Relaxed structures: Ir(111) on LiTaO3(10−10) (lithium niobate structure)

The metal film is strained to fit the substrate, and the learned potential PET-MAD placed it. DFT then relaxed the substrate's upper half and the film's two nearest planes, with the rest of the film rigid.

The substrate's slab alone (12 Li, 36 O and 12 Ta atoms), relaxed in r2SCAN+rVV10:
60
Lattice="-1.7823 4.7951 0 -12.9007 -4.7951 0 0 0 28.4382" pbc="T T F"
O -6.363 -1.895 5.5
O -14.288 -0.325 5.5
Li -4.537 -1.643 6.149
Li -12.741 0.679 6.149
O -10.917 -2.257 6.429
O -5.072 1.772 6.428
O -9.426 0.166 6.499
O -2.361 0.91 6.499
Ta -0.813 -0.091 6.781
Ta -8.908 1.935 6.781
Ta -10.369 -1.19 7.727
Ta -3.961 1.321 7.727
O -8.408 -1.944 7.792
O -2.968 3.173 7.793
O -12.737 -3.861 8.012
O -4.291 -0.567 7.999
O -11.852 0.025 8
O -7.499 1.798 8.011
Li -7.583 -0.162 8.21
Li -1.18 2.362 8.211
O -10.741 -2.365 9.244
O -5.011 1.967 9.244
O -9.138 0.026 9.415
O -2.234 1.204 9.415
Ta -11.43 -4.249 9.463
Li -8.635 -3.21 9.463
Ta -4.98 -1.851 9.463
Li -2.185 -0.812 9.463
O -13.529 -1.327 9.662
O -6.443 -0.639 9.662
O -12.709 -3.586 10.748
Li -11.621 -1.556 10.656
Li -5.149 0.78 10.656
O -7.298 1.607 10.748
O -3.984 -0.785 10.821
O -11.762 0.39 10.821
Ta -8.058 -0.265 10.88
Ta -1.607 2.13 10.881
O -8.453 -2.149 11.056
O -3.137 3.299 11.056
O -13.642 -1.356 12.33
O -6.547 -0.691 12.329
O -9.202 0.368 12.345
O -2.06 0.904 12.345
O -10.871 -2.37 12.428
O -5.112 1.886 12.429
Ta -9.125 -3.371 12.496
Ta -4.444 3.785 12.496
Li -0.192 0.14 13.183
Li -8.286 2.166 13.181
Ta -12.225 -1.643 13.454
Ta -5.663 0.452 13.454
O -8.378 -2.289 13.758
O -3.171 3.455 13.758
O -4.08 -0.507 13.858
O -11.652 0.115 13.857
Li -8.447 -0.431 14.066
Li -2.01 2.004 14.065
O -12.972 -2.927 14.504
O -7.069 0.935 14.503

The substrate's slab alone (12 Li, 36 O and 12 Ta atoms), relaxed in r2SCAN+rVV10:
60
Lattice="-1.7823 4.7951 0 -12.9007 -4.7951 0 0 0 28.4382" pbc="T T F"
O -6.363 -1.895 5.5
O -14.288 -0.325 5.5
Li -4.537 -1.643 6.149
Li -12.741 0.679 6.149
O -10.917 -2.257 6.429
O -5.072 1.772 6.428
O -9.426 0.166 6.499
O -2.361 0.91 6.499
Ta -0.813 -0.091 6.781
Ta -8.908 1.935 6.781
Ta -10.369 -1.19 7.727
Ta -3.961 1.321 7.727
O -8.408 -1.944 7.792
O -2.968 3.173 7.793
O -12.737 -3.861 8.012
O -4.291 -0.567 7.999
O -11.852 0.025 8
O -7.499 1.798 8.011
Li -7.583 -0.162 8.21
Li -1.18 2.362 8.211
O -10.741 -2.365 9.244
O -5.011 1.967 9.244
O -9.138 0.026 9.415
O -2.234 1.204 9.415
Ta -11.43 -4.249 9.463
Li -8.635 -3.21 9.463
Ta -4.98 -1.851 9.463
Li -2.185 -0.812 9.463
O -13.529 -1.327 9.662
O -6.443 -0.639 9.662
Li -11.674 -1.57 10.706
Li -5.192 0.761 10.702
O -12.727 -3.632 10.765
O -3.986 -0.806 10.825
O -11.777 0.403 10.825
O -7.34 1.631 10.765
Ta -8.08 -0.275 10.891
Ta -1.63 2.123 10.891
O -8.395 -2.165 11.079
O -3.101 3.35 11.079
O -13.569 -1.419 12.306
O -6.535 -0.599 12.304
Li -0.165 -0.029 12.294
O -9.207 0.374 12.329
O -2.063 0.898 12.33
Li -8.379 2.31 12.291
Ta -9.159 -3.37 12.561
O -10.934 -2.486 12.559
O -5.217 1.925 12.55
Ta -4.467 3.762 12.56
Ta -12.238 -1.608 13.565
Ta -5.648 0.413 13.561
O -8.403 -2.233 13.729
O -3.15 3.402 13.729
O -4.016 -0.463 13.916
O -11.563 0.116 13.915
Li -8.424 -0.396 14.187
Li -1.97 1.998 14.19
O -13.037 -2.606 14.806
O -6.907 0.662 14.798

The strained film alone (48 Ir atoms), relaxed in r2SCAN+rVV10:
48
Lattice="-1.7823 4.7951 0 -12.9007 -4.7951 0 0 0 28.4382" pbc="T T F"
Ir -9.479 -2.174 16.825
Ir -12.075 -1.774 16.825
Ir -5.179 -0.576 16.825
Ir -7.775 -0.176 16.825
Ir -10.37 0.224 16.825
Ir -12.966 0.623 16.825
Ir -0.879 1.023 16.825
Ir -3.474 1.422 16.825
Ir -6.07 1.822 16.825
Ir -8.666 2.222 16.825
Ir -1.77 3.42 16.825
Ir -4.365 3.82 16.825
Ir -12.364 -3.246 19.05
Ir -8.064 -1.648 19.05
Ir -10.66 -1.249 19.05
Ir -13.256 -0.849 19.05
Ir -3.764 -0.05 19.05
Ir -6.36 0.35 19.05
Ir -8.955 0.749 19.05
Ir -11.551 1.149 19.05
Ir -2.059 1.948 19.05
Ir -4.655 2.348 19.05
Ir -7.251 2.747 19.05
Ir -2.951 4.346 19.05
Ir -10.944 -2.719 21.294
Ir -13.54 -2.319 21.294
Ir -6.644 -1.12 21.294
Ir -9.239 -0.721 21.294
Ir -11.835 -0.321 21.294
Ir -14.431 0.078 21.294
Ir -2.343 0.478 21.294
Ir -4.939 0.878 21.294
Ir -7.535 1.277 21.294
Ir -10.131 1.677 21.294
Ir -3.235 2.876 21.294
Ir -5.83 3.275 21.294
Ir -9.511 -2.186 23.507
Ir -12.106 -1.786 23.507
Ir -5.21 -0.588 23.507
Ir -7.806 -0.188 23.507
Ir -10.402 0.212 23.507
Ir -12.997 0.611 23.507
Ir -0.91 1.011 23.507
Ir -3.506 1.41 23.507
Ir -6.101 1.81 23.507
Ir -8.697 2.21 23.507
Ir -1.801 3.408 23.507
Ir -4.397 3.808 23.507
